Relaxed structures: R-3m Bi2Se3(0001) on P-6m2 InSe(0001)

1 cell of Bi2Se3(0001) on 1 of InSe(0001), with [11-20] along [11-20]; the film is strained by −2.9% and −2.9% in the plane and +3.0% along its normal. The learned potential PET-MAD placed the film on the substrate, for up to three pairs of terminations. DFT then relaxed up to 6 Å on each side of the interface, with the rest of the substrate held and the rest of the film rigid, and the same atoms of each slab alone.

The strained slab of R-3m Bi2Se3(0001) alone (6 Bi and 9 Se atoms), relaxed in r2SCAN+rVV10:
15
Lattice="4.026 0 0 -2.013 3.4866 0 0 0 40.32" pbc="T T F"
Se 1.993 3.449 6.568
Bi -0.022 2.288 8.172
Se 1.994 1.126 10.156
Bi 1.994 3.448 12.126
Se -0.019 2.286 13.745
Se 1.993 1.124 16.553
Bi 1.994 3.449 18.172
Se -0.02 2.286 20.162
Bi 1.994 1.124 22.148
Se 1.994 3.448 23.768
Se -0.02 2.287 26.576
Bi 1.994 1.124 28.195
Se 1.998 3.451 30.167
Bi -0.013 2.292 32.149
Se 2.001 1.13 33.752
